Relaxed structures from a DFT study of interstitial He at the 1/2⟨110⟩ edge dislocation in Cu (Fm-3m)

They can include metastable forms and reference structures, such as a clean host or a free molecule. Learned potentials proposed many of the starting structures, and made any amorphous part.

The defect in the dipole's cell (Cu744He), relaxed in PBEsol with the first 506 atoms held:
745
Lattice="39.2928 0 0 0.0652 24.6673 2.1821 0 0 8.7284" pbc="T T T"
Cu 5.089 1.185 0.643
Cu 7.713 1.241 0.63
Cu 12.999 1.242 0.629
Cu 15.63 1.194 0.639
Cu 10.354 1.254 0.627
Cu 18.799 7.198 0.646
Cu 20.872 0.974 0.684
Cu 39.145 0.963 0.687
Cu 2.47 1.083 0.664
Cu 18.251 1.096 0.66
Cu 4.413 7.314 0.707
Cu 16.393 7.328 0.745
Cu 6.801 7.376 0.841
Cu 14.007 7.36 0.882
Cu 9.194 7.347 0.952
Cu 11.606 7.337 0.968
Cu 11.69 3.262 1.247
Cu 1.09 3.043 1.344
Cu 19.637 3.057 1.338
Cu 3.714 3.163 1.313
Cu 6.355 3.248 1.277
Cu 14.358 3.248 1.267
Cu 17.007 3.177 1.303
Cu 9.016 3.266 1.251
Cu 25.071 9.005 1.345
Cu 27.552 8.967 1.328
Cu 30.038 8.955 1.322
Cu 32.524 8.962 1.328
Cu 35.009 8.998 1.342
Cu 22.25 2.94 1.364
Cu 37.776 2.931 1.367
Cu 22.6 9.085 1.366
Cu 37.483 9.075 1.36
Cu 0.648 9.191 1.385
Cu 20.147 9.207 1.397
Cu 3.089 9.328 1.43
Cu 17.708 9.346 1.448
Cu 5.526 9.432 1.498
Cu 15.269 9.433 1.52
Cu 0.508 15.44 1.487
Cu 20.303 15.45 1.482
Cu 2.964 15.559 1.514
Cu 5.437 15.64 1.531
Cu 15.375 15.643 1.532
Cu 17.848 15.568 1.511
Cu 7.921 15.679 1.546
Cu 12.893 15.679 1.548
Cu 10.399 9.442 1.607
Cu 12.832 9.444 1.587
Cu 7.966 9.455 1.571
Cu 10.407 15.689 1.554
Cu 10.356 5.27 1.825
Cu 13.034 5.269 1.841
Cu 4.961 5.233 1.935
Cu 15.742 5.24 1.909
Cu 7.671 5.276 1.856
Cu 21.044 5.02 2.031
Cu 38.989 5.01 2.039
Cu 2.3 5.124 2.001
Cu 18.425 5.138 1.986
Cu 28.745 4.833 2.072
Cu 31.298 4.831 2.073
Cu 23.625 4.925 2.056
Cu 26.189 4.862 2.068
Cu 33.853 4.858 2.071
Cu 36.414 4.918 2.061
Cu 23.883 11.112 2.106
Cu 36.209 11.102 2.103
Cu 21.429 11.22 2.137
Cu 38.665 11.208 2.132
Cu 1.818 11.341 2.164
Cu 18.982 11.357 2.171
Cu 4.266 11.46 2.203
Cu 6.72 11.522 2.248
Cu 16.533 11.468 2.212
Cu 1.288 23.669 2.191
Cu 19.561 23.681 2.189
Cu 3.9 23.779 2.171
Cu 16.947 23.789 2.17
Cu 6.506 23.856 2.16
Cu 9.114 23.892 2.158
Cu 11.727 23.894 2.159
Cu 14.338 23.862 2.16
Cu 9.175 11.532 2.286
Cu 11.625 11.528 2.291
Cu 14.078 11.518 2.26
Cu 1.626 17.575 2.27
Cu 19.193 17.585 2.266
Cu 4.123 17.67 2.273
Cu 6.636 17.729 2.274
Cu 14.188 17.732 2.275
Cu 16.699 17.677 2.273
Cu 9.154 17.755 2.276
Cu 11.671 17.755 2.277
Cu 3.779 1.138 2.835
Cu 6.399 1.22 2.817
Cu 14.316 1.224 2.814
Cu 16.941 1.15 2.831
Cu 9.031 1.251 2.81
Cu 11.678 1.251 2.809
Cu 24.998 6.94 2.784
Cu 27.512 6.899 2.781
Cu 30.03 6.886 2.78
Cu 32.547 6.896 2.782
Cu 35.064 6.934 2.784
Cu 22.495 7.017 2.787
Cu 37.572 7.008 2.784
Cu 0.765 7.115 2.794
Cu 20.02 7.13 2.805
Cu 3.209 7.248 2.841
Cu 1.16 1.023 2.858
Cu 19.562 1.036 2.854
Cu 17.591 7.269 2.869
Cu 0.561 13.357 2.907
Cu 20.244 13.369 2.907
Cu 3.01 13.484 2.937
Cu 17.794 13.494 2.938
Cu 5.608 7.36 2.953
Cu 15.2 7.36 2.996
Cu 5.47 13.57 2.965
Cu 7.936 13.607 2.993
Cu 10.403 13.612 3.007
Cu 12.869 13.604 2.997
Cu 15.334 13.572 2.97
Cu 2.738 19.674 3.008
Cu 18.099 19.684 3.009
Cu 5.306 19.753 2.991
Cu 7.864 19.8 2.985
Cu 10.417 19.815 2.985
Cu 12.971 19.803 2.987
Cu 15.529 19.76 2.993
Cu 12.81 7.347 3.118
Cu 7.995 7.365 3.088
Cu 10.399 7.336 3.155
Cu 7.683 3.263 3.444
Cu 10.353 3.264 3.428
Cu 13.026 3.259 3.437
Cu 20.946 2.996 3.534
Cu 39.077 2.984 3.539
Cu 2.4 3.104 3.512
Cu 18.324 3.12 3.504
Cu 5.032 3.214 3.477
Cu 15.685 3.222 3.467
Cu 23.833 9.04 3.537
Cu 26.311 8.982 3.518
Cu 28.795 8.958 3.506
Cu 31.281 8.956 3.506
Cu 33.767 8.975 3.517
Cu 36.248 9.031 3.533
Cu 23.549 2.892 3.555
Cu 36.479 2.884 3.558
Cu 21.371 9.142 3.562
Cu 38.715 9.129 3.553
Cu 1.87 9.259 3.587
Cu 18.926 9.278 3.602
Cu 4.307 9.389 3.643
Cu 14.05 9.445 3.74
Cu 16.489 9.4 3.664
Cu 6.747 9.452 3.719
Cu 1.733 15.503 3.684
Cu 19.077 15.513 3.68
Cu 4.199 15.605 3.705
Cu 16.613 15.611 3.704
Cu 6.678 15.664 3.721
Cu 9.164 15.687 3.733
Cu 11.65 15.686 3.735
Cu 14.135 15.665 3.723
Cu 1.356 21.648 3.703
Cu 19.487 21.659 3.703
Cu 3.956 21.751 3.683
Cu 6.545 21.821 3.673
Cu 14.296 21.827 3.674
Cu 16.885 21.76 3.683
Cu 9.128 21.856 3.671
Cu 11.711 21.858 3.672
Cu 9.183 9.448 3.778
Cu 11.615 9.441 3.786
Cu 9.018 5.274 4.016
Cu 11.693 5.269 4.009
Cu 17.093 5.196 4.133
Cu 6.315 5.265 4.074
Cu 14.385 5.262 4.051
Cu 24.909 4.889 4.246
Cu 35.132 4.884 4.25
Cu 22.338 4.968 4.228
Cu 37.699 4.961 4.234
Cu 0.993 5.065 4.204
Cu 19.741 5.077 4.194
Cu 3.622 5.183 4.154
Cu 27.468 4.844 4.253
Cu 30.021 4.828 4.255
Cu 32.575 4.841 4.255
Cu 37.438 11.149 4.3
Cu 22.654 11.16 4.304
Cu 0.595 11.273 4.329
Cu 20.205 11.288 4.336
Cu 5.203 23.822 4.347
Cu 15.642 23.831 4.346
Cu 7.809 23.879 4.34
Cu 10.42 23.897 4.341
Cu 13.033 23.882 4.341
Cu 3.041 11.406 4.365
Cu 17.758 11.419 4.373
Cu 5.492 11.499 4.407
Cu 15.305 11.501 4.418
Cu 20.87 23.62 4.383
Cu 39.272 23.609 4.384
Cu 2.595 23.727 4.363
Cu 18.253 23.739 4.361
Cu 7.948 11.531 4.452
Cu 10.4 11.53 4.475
Cu 12.851 11.526 4.461
Cu 2.872 17.626 4.455
Cu 17.949 17.636 4.453
Cu 5.379 17.704 4.455
Cu 7.895 17.745 4.457
Cu 12.93 17.747 4.459
Cu 15.445 17.709 4.456
Cu 10.413 17.758 4.459
Cu 20.872 0.974 5.048
Cu 2.47 1.083 5.029
Cu 18.251 1.096 5.024
Cu 5.089 1.185 5.007
Cu 7.713 1.241 4.994
Cu 12.999 1.242 4.993
Cu 15.63 1.194 5.003
Cu 10.354 1.254 4.991
Cu 26.254 6.915 4.964
Cu 28.771 6.889 4.962
Cu 31.288 6.888 4.963
Cu 33.806 6.911 4.966
Cu 23.744 6.974 4.967
Cu 36.32 6.966 4.966
Cu 21.253 7.069 4.975
Cu 38.819 7.058 4.969
Cu 1.993 7.179 4.992
Cu 18.799 7.198 5.011
Cu 39.145 0.963 5.051
Cu 4.413 7.314 5.071
Cu 16.393 7.328 5.109
Cu 21.467 13.3 5.072
Cu 38.631 13.289 5.072
Cu 1.784 13.423 5.105
Cu 19.02 13.436 5.105
Cu 4.239 13.533 5.133
Cu 16.565 13.54 5.136
Cu 6.801 7.376 5.206
Cu 14.007 7.36 5.246
Cu 6.703 13.594 5.162
Cu 9.17 13.612 5.185
Cu 11.636 13.61 5.187
Cu 14.101 13.593 5.167
Cu 1.447 19.623 5.204
Cu 19.391 19.634 5.205
Cu 4.023 19.717 5.18
Cu 16.812 19.727 5.182
Cu 6.586 19.781 5.169
Cu 9.141 19.811 5.166
Cu 11.694 19.812 5.167
Cu 14.249 19.785 5.171
Cu 9.194 7.347 5.316
Cu 11.606 7.337 5.332
Cu 6.355 3.248 5.641
Cu 14.358 3.248 5.632
Cu 9.016 3.266 5.615
Cu 11.69 3.262 5.612
Cu 22.25 2.94 5.728
Cu 37.776 2.931 5.731
Cu 1.09 3.043 5.708
Cu 19.637 3.057 5.702
Cu 3.714 3.163 5.677
Cu 17.007 3.177 5.668
Cu 25.071 9.005 5.709
Cu 27.552 8.967 5.693
Cu 30.038 8.955 5.686
Cu 32.524 8.962 5.692
Cu 35.009 8.998 5.707
Cu 22.6 9.085 5.73
Cu 37.483 9.075 5.724
Cu 0.648 9.191 5.75
Cu 20.147 9.207 5.761
Cu 3.089 9.328 5.794
Cu 17.708 9.346 5.812
Cu 20.303 15.45 5.846
Cu 5.526 9.432 5.862
Cu 15.269 9.433 5.884
Cu 7.966 9.455 5.936
Cu 0.508 15.44 5.851
Cu 2.964 15.559 5.878
Cu 5.437 15.64 5.896
Cu 15.375 15.643 5.896
Cu 17.848 15.568 5.875
Cu 7.921 15.679 5.91
Cu 10.407 15.689 5.918
Cu 12.893 15.679 5.912
Cu 2.658 21.703 5.874
Cu 18.184 21.713 5.874
Cu 5.251 21.791 5.859
Cu 7.837 21.843 5.854
Cu 13.003 21.847 5.855
Cu 15.589 21.798 5.86
Cu 10.42 21.861 5.854
Cu 10.399 9.442 5.971
Cu 12.832 9.444 5.951
Cu 7.671 5.276 6.22
Cu 10.356 5.27 6.189
Cu 13.034 5.268 6.205
Cu 18.425 5.138 6.35
Cu 4.961 5.233 6.299
Cu 15.742 5.24 6.273
Cu 28.745 4.833 6.436
Cu 31.298 4.831 6.437
Cu 23.625 4.925 6.421
Cu 26.189 4.862 6.432
Cu 33.853 4.858 6.435
Cu 36.414 4.918 6.425
Cu 21.044 5.02 6.395
Cu 38.989 5.01 6.403
Cu 2.3 5.124 6.365
Cu 23.883 11.112 6.471
Cu 36.209 11.102 6.468
Cu 21.429 11.22 6.501
Cu 38.665 11.208 6.496
Cu 1.818 11.341 6.528
Cu 18.982 11.357 6.535
Cu 3.9 23.779 6.536
Cu 16.947 23.789 6.534
Cu 6.506 23.856 6.524
Cu 9.114 23.892 6.523
Cu 11.727 23.894 6.523
Cu 14.338 23.862 6.525
Cu 4.266 11.46 6.567
Cu 6.72 11.522 6.612
Cu 9.175 11.532 6.65
Cu 14.078 11.518 6.624
Cu 16.533 11.468 6.577
Cu 1.626 17.575 6.634
Cu 19.193 17.585 6.631
Cu 4.123 17.67 6.637
Cu 6.636 17.729 6.638
Cu 14.188 17.732 6.639
Cu 16.699 17.677 6.637
Cu 9.154 17.755 6.641
Cu 11.671 17.755 6.642
Cu 1.288 23.669 6.555
Cu 19.561 23.681 6.553
Cu 11.625 11.528 6.655
Cu 24.998 6.94 7.148
Cu 27.512 6.899 7.145
Cu 30.03 6.886 7.144
Cu 32.547 6.896 7.146
Cu 35.064 6.934 7.148
Cu 37.572 7.008 7.148
Cu 1.16 1.023 7.222
Cu 19.562 1.036 7.218
Cu 3.779 1.138 7.199
Cu 6.399 1.22 7.181
Cu 14.316 1.224 7.178
Cu 16.941 1.15 7.195
Cu 9.031 1.251 7.173
Cu 11.678 1.251 7.173
Cu 22.495 7.017 7.151
Cu 0.765 7.115 7.157
Cu 20.02 7.13 7.168
Cu 3.209 7.248 7.204
Cu 17.591 7.269 7.233
Cu 5.608 7.36 7.316
Cu 0.561 13.357 7.271
Cu 20.244 13.369 7.271
Cu 3.01 13.484 7.302
Cu 17.794 13.494 7.303
Cu 5.47 13.57 7.33
Cu 15.334 13.572 7.334
Cu 7.864 19.8 7.349
Cu 10.417 19.815 7.349
Cu 15.2 7.36 7.36
Cu 7.936 13.607 7.357
Cu 10.403 13.612 7.371
Cu 12.869 13.604 7.362
Cu 2.738 19.674 7.372
Cu 18.099 19.684 7.374
Cu 5.306 19.753 7.355
Cu 12.971 19.803 7.351
Cu 15.529 19.76 7.357
Cu 10.399 7.336 7.519
Cu 12.809 7.347 7.482
Cu 7.995 7.365 7.452
Cu 5.032 3.214 7.841
Cu 15.685 3.222 7.83
Cu 7.683 3.263 7.808
Cu 10.353 3.264 7.792
Cu 13.026 3.259 7.801
Cu 23.549 2.892 7.919
Cu 36.479 2.884 7.921
Cu 20.946 2.996 7.898
Cu 39.077 2.984 7.902
Cu 2.4 3.104 7.875
Cu 18.324 3.12 7.868
Cu 23.833 9.04 7.901
Cu 26.311 8.982 7.882
Cu 28.795 8.958 7.869
Cu 31.281 8.956 7.869
Cu 33.767 8.975 7.881
Cu 36.248 9.031 7.896
Cu 21.371 9.142 7.926
Cu 38.715 9.129 7.917
Cu 1.87 9.259 7.951
Cu 18.926 9.278 7.965
Cu 4.307 9.389 8.007
Cu 16.489 9.4 8.028
Cu 1.733 15.503 8.049
Cu 19.077 15.513 8.045
Cu 3.956 21.751 8.048
Cu 6.545 21.821 8.037
Cu 14.296 21.827 8.038
Cu 16.885 21.76 8.048
Cu 9.128 21.856 8.036
Cu 11.711 21.858 8.036
Cu 9.183 9.448 8.142
Cu 14.05 9.445 8.104
Cu 6.747 9.452 8.083
Cu 4.199 15.605 8.07
Cu 16.613 15.611 8.069
Cu 6.678 15.664 8.086
Cu 9.164 15.687 8.098
Cu 11.65 15.686 8.099
Cu 14.135 15.665 8.088
Cu 1.356 21.648 8.067
Cu 19.487 21.659 8.067
Cu 11.615 9.441 8.15
Cu 6.315 5.265 8.438
Cu 9.018 5.274 8.38
Cu 11.693 5.269 8.373
Cu 14.385 5.262 8.414
Cu 3.622 5.183 8.518
Cu 17.093 5.196 8.497
Cu 27.468 4.844 8.616
Cu 30.021 4.828 8.618
Cu 32.575 4.841 8.619
Cu 24.909 4.889 8.609
Cu 35.132 4.884 8.613
Cu 22.338 4.968 8.592
Cu 37.699 4.961 8.597
Cu 0.993 5.065 8.568
Cu 19.741 5.077 8.558
Cu 37.438 11.149 8.663
Cu 22.654 11.16 8.668
Cu 0.595 11.273 8.693
Cu 20.205 11.288 8.699
Cu 3.041 11.406 8.729
Cu 17.758 11.419 8.737
Cu 20.87 23.62 8.748
Cu 39.272 23.609 8.749
Cu 2.595 23.727 8.727
Cu 18.253 23.739 8.725
Cu 5.203 23.822 8.711
Cu 15.642 23.831 8.711
Cu 7.809 23.879 8.705
Cu 10.42 23.897 8.706
Cu 13.033 23.882 8.706
Cu 5.492 11.499 8.771
Cu 7.948 11.531 8.816
Cu 10.4 11.53 8.839
Cu 12.851 11.526 8.825
Cu 15.305 11.501 8.782
Cu 2.872 17.626 8.82
Cu 17.949 17.636 8.818
Cu 5.379 17.704 8.82
Cu 7.895 17.745 8.822
Cu 12.93 17.747 8.823
Cu 15.445 17.709 8.821
Cu 10.413 17.758 8.824
Cu 26.254 6.915 9.328
Cu 28.771 6.889 9.326
Cu 31.288 6.888 9.327
Cu 33.806 6.911 9.329
Cu 23.744 6.974 9.331
Cu 36.32 6.966 9.33
Cu 21.253 7.069 9.338
Cu 38.819 7.058 9.332
Cu 1.993 7.179 9.356
Cu 21.467 13.3 9.436
Cu 38.631 13.289 9.437
Cu 1.784 13.423 9.47
Cu 19.02 13.436 9.47
Cu 4.239 13.533 9.498
Cu 16.565 13.54 9.501
Cu 6.703 13.594 9.527
Cu 9.17 13.612 9.549
Cu 14.101 13.593 9.532
Cu 4.023 19.717 9.545
Cu 16.812 19.727 9.546
Cu 6.586 19.781 9.534
Cu 9.141 19.811 9.531
Cu 11.694 19.812 9.532
Cu 14.249 19.785 9.536
Cu 11.636 13.61 9.552
Cu 1.447 19.623 9.568
Cu 19.391 19.634 9.57
Cu 2.658 21.703 10.239
Cu 18.184 21.713 10.239
Cu 5.251 21.791 10.224
Cu 7.837 21.843 10.218
Cu 13.003 21.847 10.22
Cu 15.589 21.798 10.224
Cu 10.42 21.861 10.219
Cu 28.717 0.736 0.693
Cu 31.317 0.732 0.694
Cu 26.107 0.784 0.696
Cu 33.923 0.788 0.693
Cu 23.489 0.869 0.699
Cu 36.533 0.868 0.695
Cu 27.44 2.797 1.375
Cu 30.018 2.776 1.377
Cu 32.593 2.795 1.376
Cu 24.851 2.852 1.373
Cu 35.18 2.851 1.375
Cu 25.168 15.213 1.384
Cu 34.91 15.224 1.396
Cu 22.738 15.316 1.443
Cu 37.35 15.318 1.45
Cu 31.195 17.195 1.985
Cu 28.83 17.279 1.961
Cu 26.341 11.046 2.08
Cu 28.808 11.02 2.062
Cu 31.278 11.017 2.064
Cu 33.747 11.04 2.082
Cu 26.443 17.265 2.062
Cu 33.592 17.269 2.087
Cu 24.059 17.336 2.171
Cu 36.003 17.348 2.188
Cu 21.648 17.462 2.242
Cu 38.446 17.453 2.242
Cu 27.443 23.387 2.21
Cu 30.09 23.354 2.19
Cu 32.729 23.39 2.203
Cu 24.796 23.469 2.225
Cu 35.359 23.473 2.207
Cu 22.175 23.568 2.212
Cu 37.972 23.567 2.206
Cu 25.134 13.143 2.835
Cu 27.585 13.095 2.796
Cu 30.041 13.079 2.784
Cu 32.5 13.086 2.806
Cu 34.958 13.14 2.837
Cu 32.101 19.265 2.802
Cu 30.022 0.732 2.877
Cu 24.793 0.827 2.883
Cu 27.401 0.771 2.884
Cu 32.62 0.755 2.874
Cu 35.23 0.827 2.879
Cu 22.178 0.92 2.875
Cu 37.843 0.916 2.875
Cu 22.687 13.237 2.873
Cu 37.406 13.235 2.875
Cu 34.449 19.383 3.035
Cu 36.946 19.467 3.023
Cu 0.191 19.565 3.02
Cu 20.676 19.579 3.04
Cu 28.432 19.354 3.141
Cu 23.282 19.468 3.089
Cu 25.899 19.387 3.162
Cu 28.809 15.149 3.48
Cu 31.249 15.134 3.495
Cu 26.383 15.183 3.533
Cu 33.695 15.17 3.544
Cu 26.143 2.824 3.559
Cu 28.73 2.783 3.56
Cu 31.306 2.781 3.561
Cu 33.885 2.818 3.559
Cu 23.951 15.255 3.596
Cu 36.129 15.264 3.606
Cu 21.52 15.382 3.647
Cu 38.571 15.377 3.654
Cu 30.003 21.429 3.747
Cu 32.821 21.38 3.745
Cu 22.09 21.546 3.733
Cu 35.482 21.47 3.729
Cu 38.071 21.548 3.72
He 30.581 19.373 3.83
Cu 24.708 21.45 3.765
Cu 27.355 21.401 3.786
Cu 30.043 11.016 4.243
Cu 29.992 17.18 4.174
Cu 32.399 17.2 4.209
Cu 27.627 17.259 4.188
Cu 27.574 11.03 4.252
Cu 32.513 11.024 4.255
Cu 25.109 11.072 4.275
Cu 34.98 11.068 4.274
Cu 25.247 17.281 4.299
Cu 34.792 17.291 4.331
Cu 22.857 17.395 4.396
Cu 37.216 17.4 4.402
Cu 0.383 17.512 4.441
Cu 20.425 17.526 4.44
Cu 26.105 23.437 4.406
Cu 28.734 23.407 4.41
Cu 31.411 23.36 4.387
Cu 34.053 23.437 4.386
Cu 23.482 23.517 4.403
Cu 36.674 23.525 4.394
Cu 26.36 13.114 4.997
Cu 28.814 13.088 4.969
Cu 31.27 13.08 4.976
Cu 33.729 13.108 5.004
Cu 23.91 13.182 5.036
Cu 36.182 13.183 5.039
Cu 28.717 0.733 5.058
Cu 31.322 0.733 5.057
Cu 26.097 0.791 5.067
Cu 33.923 0.784 5.059
Cu 23.487 0.869 5.063
Cu 36.533 0.865 5.06
Cu 35.631 19.421 5.211
Cu 21.98 19.522 5.244
Cu 38.201 19.515 5.206
Cu 32.943 19.337 5.267
Cu 24.622 19.416 5.313
Cu 27.329 19.367 5.397
Cu 27.44 2.795 5.74
Cu 30.018 2.773 5.742
Cu 32.595 2.793 5.742
Cu 35.18 2.849 5.739
Cu 24.848 2.854 5.74
Cu 30.033 15.146 5.677
Cu 25.167 15.208 5.747
Cu 27.6 15.169 5.687
Cu 32.47 15.152 5.703
Cu 29.931 19.325 5.697
Cu 34.91 15.212 5.759
Cu 22.737 15.314 5.807
Cu 37.35 15.317 5.814
Cu 31.446 21.32 5.914
Cu 34.141 21.404 5.89
Cu 23.399 21.489 5.929
Cu 36.766 21.499 5.906
Cu 0.067 21.599 5.898
Cu 20.785 21.604 5.9
Cu 26.033 21.406 5.953
Cu 28.7 21.385 5.967
Cu 28.806 17.254 6.346
Cu 31.213 17.254 6.33
Cu 26.342 11.047 6.445
Cu 28.808 11.022 6.427
Cu 31.278 11.018 6.43
Cu 33.747 11.041 6.447
Cu 26.431 17.262 6.418
Cu 33.591 17.243 6.452
Cu 24.055 17.33 6.536
Cu 35.999 17.344 6.549
Cu 21.646 17.462 6.606
Cu 38.443 17.453 6.607
Cu 27.418 23.406 6.591
Cu 30.094 23.355 6.571
Cu 32.731 23.387 6.558
Cu 24.793 23.468 6.589
Cu 35.356 23.468 6.571
Cu 22.175 23.567 6.576
Cu 37.974 23.566 6.573
Cu 27.415 0.75 7.24
Cu 30.019 0.722 7.237
Cu 24.794 0.825 7.248
Cu 32.619 0.753 7.24
Cu 35.228 0.823 7.24
Cu 22.179 0.919 7.239
Cu 37.84 0.913 7.237
Cu 25.135 13.142 7.198
Cu 27.588 13.099 7.162
Cu 30.042 13.085 7.153
Cu 32.499 13.092 7.171
Cu 34.957 13.14 7.203
Cu 22.687 13.237 7.237
Cu 37.405 13.235 7.239
Cu 34.338 19.376 7.349
Cu 36.919 19.463 7.382
Cu 0.186 19.565 7.384
Cu 20.678 19.579 7.403
Cu 31.548 19.335 7.544
Cu 25.955 19.384 7.518
Cu 23.29 19.465 7.452
Cu 28.626 19.348 7.695
Cu 26.148 2.817 7.92
Cu 28.73 2.779 7.922
Cu 31.305 2.778 7.924
Cu 33.885 2.818 7.922
Cu 26.383 15.18 7.896
Cu 28.817 15.167 7.854
Cu 31.25 15.158 7.861
Cu 33.693 15.173 7.913
Cu 23.953 15.256 7.962
Cu 36.128 15.266 7.971
Cu 21.521 15.382 8.012
Cu 38.571 15.376 8.018
Cu 30.106 21.31 8.109
Cu 24.712 21.442 8.124
Cu 27.353 21.387 8.141
Cu 32.823 21.377 8.064
Cu 35.451 21.447 8.084
Cu 22.092 21.544 8.096
Cu 38.061 21.543 8.083
Cu 30.021 17.281 8.492
Cu 27.574 11.031 8.616
Cu 30.043 11.017 8.608
Cu 32.513 11.025 8.619
Cu 25.109 11.073 8.639
Cu 34.981 11.067 8.638
Cu 27.624 17.243 8.551
Cu 32.398 17.213 8.577
Cu 25.25 17.288 8.664
Cu 34.791 17.302 8.685
Cu 28.768 23.353 8.748
Cu 31.415 23.355 8.742
Cu 22.858 17.395 8.76
Cu 37.218 17.397 8.765
Cu 0.385 17.511 8.804
Cu 20.425 17.525 8.805
Cu 26.107 23.43 8.774
Cu 34.045 23.426 8.753
Cu 23.485 23.514 8.767
Cu 36.664 23.514 8.754
Cu 28.812 13.09 9.333
Cu 31.271 13.084 9.338
Cu 26.36 13.115 9.361
Cu 33.731 13.107 9.368
Cu 23.91 13.184 9.401
Cu 36.182 13.186 9.404
Cu 33.129 19.346 9.447
Cu 35.658 19.42 9.556
Cu 21.977 19.523 9.607
Cu 38.205 19.513 9.564
Cu 24.605 19.421 9.662
Cu 27.243 19.358 9.72
Cu 30.119 19.331 9.789
Cu 30.028 15.152 10.024
Cu 32.476 15.148 10.066
Cu 27.599 15.173 10.051
Cu 28.731 21.322 10.293
Cu 31.483 21.326 10.269
Cu 26.029 21.409 10.322
Cu 34.143 21.408 10.282
Cu 23.398 21.492 10.294
Cu 36.765 21.498 10.267
Cu 0.067 21.599 10.26
Cu 20.785 21.604 10.264
